Relaxed surfaces of In4BiTe2 (I41/amd)

Miller indices refer to the conventional cell with roughly a = 9.9 Å, c = 9.7 Å. A slab's termination, or an adsorbate's site, needn't be the most stable one. Unless it was free, the lattice is the bulk crystal's, which may come from another functional.

A (101) slab (4 Bi, 16 In and 8 Te atoms), relaxed in r2SCAN+rVV10 with the first 10 atoms held:
28
Lattice="8.3793 0 0 -2.7599 7.9117 0 0 0 27.2685" pbc="T T F"
In 5.497 5.023 11.415
In 3.475 0.508 12.389
In 7.664 1.294 12.84
In 1.352 4.205 12.84
Bi 3.425 6.495 13.207
Te 6.9 4.027 14.061
Bi 1.995 1.559 14.915
In 4.068 3.849 15.282
In -2.244 6.759 15.282
In 1.945 7.546 15.733
Te 3.468 0.512 7.113
Bi 4.586 5.67 8.278
In -0.779 3.529 8.625
In 3.393 2.951 8.739
In -1.619 7.692 8.739
In 2.329 7.273 9.168
Te 5.576 1.973 10.574
Te 1.258 2.083 10.635
Te 0.023 5.953 10.574
In -0.119 3.061 16.701
Te 4.155 5.976 17.414
Te 5.361 2.011 17.663
Te -0.083 6.143 17.663
In 2.52 1.186 17.907
In 6.111 4.587 19.455
Bi 0.624 2.533 19.627
In 6.799 0.19 19.704
In 2.11 5.386 19.704

A (301) slab (8 Bi, 32 In and 16 Te atoms), relaxed in r2SCAN+rVV10 with the first 17 atoms held:
56
Lattice="9.7043 0 0 -4.8521 15.2209 0 0 0 27.4791" pbc="T T F"
Te 2.426 6.146 12.207
Te 0 13.756 12.207
Te 4.852 13.756 12.207
In -0.641 10.828 13.192
In 5.493 10.828 13.192
In 7.278 4.721 13.362
Bi 2.426 10.338 13.356
Te 7.278 1.588 13.74
In -2.426 14.975 13.68
In 2.426 3.421 13.799
Bi -2.426 8.059 14.123
In 2.426 13.676 14.117
In 0.641 7.569 14.287
In 4.211 7.569 14.287
Te 0 4.64 15.273
Te 4.852 4.64 15.273
Te -2.426 12.251 15.273
In 2.426 8.388 7.048
In 7.278 6.072 7.762
In -0.75 10.637 8.152
In 5.602 10.637 8.152
Bi 2.426 11.343 8.223
Te -0.007 7.749 9.001
Te 4.859 7.749 9.001
Te 7.278 0.565 9.282
In 0.8 4.773 9.893
In 4.052 4.773 9.893
In -2.426 13.91 10.148
Bi 7.278 4.303 10.432
In 2.426 9.119 10.462
In 2.426 13.171 10.495
Te -2.426 10.755 10.774
In 7.278 7.573 10.989
Bi 2.426 1.906 11.227
In 5.451 1.593 11.311
In 9.105 1.593 11.311
In -0.545 1.711 16.102
In 5.397 1.711 16.102
Bi 2.426 1.136 16.286
In 2.426 10.866 16.386
Te 2.426 7.574 16.689
In -2.426 9.208 16.944
In 7.278 5.161 17.048
Bi 2.426 14.095 17.093
In 2.426 4.457 17.335
In -4.263 13.485 17.375
In -0.589 13.485 17.375
Te 7.278 2.538 18.174
Te 0.041 10.54 18.22
Te 4.811 10.54 18.22
Bi 7.278 7.164 19.124
In 0.749 7.731 19.3
In 4.103 7.731 19.3
Te -2.426 13.836 19.579
In 2.426 12.158 19.652
In -2.426 10.884 20.259

A (111) slab (8 Bi, 32 In and 16 Te atoms), relaxed in r2SCAN+rVV10 with the first 21 atoms held:
56
Lattice="13.663 0 0 6.7704 11.8675 0 0 0 25.0319" pbc="T T F"
In 2.722 1.057 10.761
In 11.063 6.949 10.819
Te 10.278 9.937 10.79
Te 17.109 9.937 10.79
In 12.514 2.776 11.419
Bi 7.739 6.479 11.488
In 8.588 0.496 11.557
Te 0.092 0.053 12.187
In 5.683 3.825 12.157
Te 3.477 5.987 12.187
In 14.934 8.149 12.216
In 12.028 11.478 12.816
Bi 12.878 5.495 12.885
In 8.103 9.198 12.954
Te 3.507 2.037 13.583
Te 10.339 2.037 13.583
In 9.554 5.025 13.554
In 17.894 10.917 13.612
In 5.683 6.744 14.212
Bi 14.57 10.446 14.281
In 15.42 4.464 14.35
Bi 6.15 9.541 7.538
In 7.563 2.009 7.67
In 12.106 4.168 7.662
In 4.064 2.774 7.778
In 16.485 8.794 7.793
Te 10.16 6.553 7.863
Te 4.132 5.859 7.971
In 12.69 10.367 8.793
Bi 14.614 2.593 8.906
In 8.079 4.69 8.96
In 8.348 8.471 9.074
Te 10.417 2.116 9.274
Te 13.903 7.524 9.429
In 19.196 11.686 9.447
In 15.658 5.195 9.791
In 5.32 7.653 9.976
Bi 5.911 1.458 10.259
In 1.369 0.45 14.91
Te 6.814 3.853 14.999
In 12.394 7.894 15.236
In 12.21 3.805 15.277
Te 10.098 10.028 15.337
In 8.147 1.308 15.5
In 8.095 7.799 16.11
Bi 18.847 9.775 16.215
Te 16.949 5.987 16.276
In 16.046 8.741 16.371
In 4.377 2.687 16.609
Te 10.456 5.742 16.556
In 12.57 11.389 16.749
In 11.78 0.715 16.95
Bi 14.155 2.412 16.997
In 8.04 4.433 17.911
Te 13.634 8.819 17.876
Te 9.356 1.599 18.058

A (332) slab (10 Bi, 40 In and 20 Te atoms), relaxed in r2SCAN+rVV10 with the first 28 atoms held:
70
Lattice="13.7239 0 0 0 15.9756 0 0 0 24.5737" pbc="T T F"
Te 6.862 5.895 10.443
Te 0 13.883 10.443
In 3.884 5.47 11.147
In 2.978 13.458 11.147
In 7.315 2.91 11.361
In 13.271 10.897 11.361
Te 10.293 3.723 11.476
Bi 12.008 7.717 11.476
Te 10.293 11.711 11.476
Bi 8.577 15.705 11.476
In 13.271 4.537 11.591
In 7.315 12.525 11.591
In 2.978 1.977 11.805
In 3.884 9.964 11.805
Te 0 1.552 12.509
Te 6.862 9.54 12.509
In 10.746 1.128 13.213
In 9.84 9.115 13.213
In 6.409 6.555 13.427
In 0.453 14.542 13.427
Bi 5.146 3.375 13.542
Te 3.431 7.369 13.542
Bi 1.715 11.362 13.542
Te 3.431 15.356 13.542
In 6.409 0.195 13.656
In 0.453 8.182 13.656
In 10.746 5.622 13.87
In 9.84 13.609 13.87
In 13.268 3.566 7.047
In 7.317 11.554 7.047
In 7.451 5.105 7.345
In 13.135 13.093 7.345
Te 10.678 5.188 7.471
Te 9.908 13.176 7.471
Bi 12.019 0.65 7.57
Bi 8.567 8.638 7.57
Te 7.503 2.146 8.293
In 4.502 3.072 8.273
Te 13.083 10.133 8.293
In 2.36 11.06 8.273
In 10.294 2.662 8.764
In 10.292 10.65 8.764
Te 3.525 0.321 9.317
In 0.56 7.07 9.302
Te 3.337 8.309 9.317
In 6.302 15.058 9.302
Bi 1.586 4.017 9.491
Bi 5.276 12.005 9.491
In 0.483 0.941 9.559
In 6.379 8.929 9.559
In 9.707 6.816 9.743
In 10.879 14.804 9.743
Te 0.104 5.025 14.497
Te 6.758 13.013 14.497
In 7.636 3.525 15.343
In 12.95 11.513 15.343
In 2.996 5.041 15.523
In 3.866 13.029 15.523
In 13.714 2.094 15.579
Bi 8.306 6.469 15.607
In 6.872 10.082 15.579
Bi 12.28 14.457 15.607
In 3.432 1.739 15.687
Te 10.379 2.58 15.684
In 3.43 9.727 15.687
Te 10.206 10.568 15.684
In 11.546 7.821 16.256
In 9.04 15.809 16.256
Te 6.349 1.186 16.66
Te 0.513 9.174 16.66
